Relaxed structures: Fm-3m Au(111) on Fm-3m CaF2(111)

7 cells of Au(111) on 4 of CaF2(111), with [3-1-2] along [10-1]; the film is strained by −0.2% and −0.2% in the plane and +0.3% along its normal. The learned potential PET-MAD placed the film on the substrate, for up to three pairs of terminations. DFT then relaxed up to 6 Å on each side of the interface, with the rest of the substrate held and the rest of the film rigid, and the same atoms of each slab alone.

The strained slab of Fm-3m Au(111) alone (Au35), relaxed in r2SCAN+rVV10:
35
Lattice="7.6747 0 0 -3.8374 6.6465 0 0 0 23.04" pbc="T T F"
Au 3.538 0.827 6.772
Au 6.279 1.777 6.772
Au 1.346 2.727 6.772
Au 4.086 3.676 6.772
Au -0.848 4.626 6.772
Au 1.893 5.575 6.771
Au -3.041 6.525 6.772
Au 6.816 0.192 9.171
Au 1.882 1.141 9.17
Au 4.623 2.091 9.17
Au -0.31 3.04 9.17
Au 2.431 3.99 9.171
Au -2.503 4.939 9.17
Au 0.238 5.888 9.171
Au 5.165 0.494 11.527
Au 0.231 1.444 11.527
Au 2.972 2.393 11.527
Au 5.713 3.343 11.527
Au 0.779 4.292 11.527
Au 3.52 5.242 11.527
Au -1.414 6.191 11.527
Au 3.525 0.809 13.907
Au 6.266 1.759 13.907
Au 1.333 2.708 13.907
Au 4.074 3.658 13.907
Au -0.86 4.607 13.907
Au 1.881 5.557 13.907
Au -3.053 6.506 13.907
Au 6.815 0.178 16.345
Au 1.881 1.127 16.345
Au 4.622 2.077 16.345
Au -0.311 3.026 16.345
Au 2.43 3.976 16.345
Au -2.504 4.925 16.345
Au 0.237 5.875 16.345
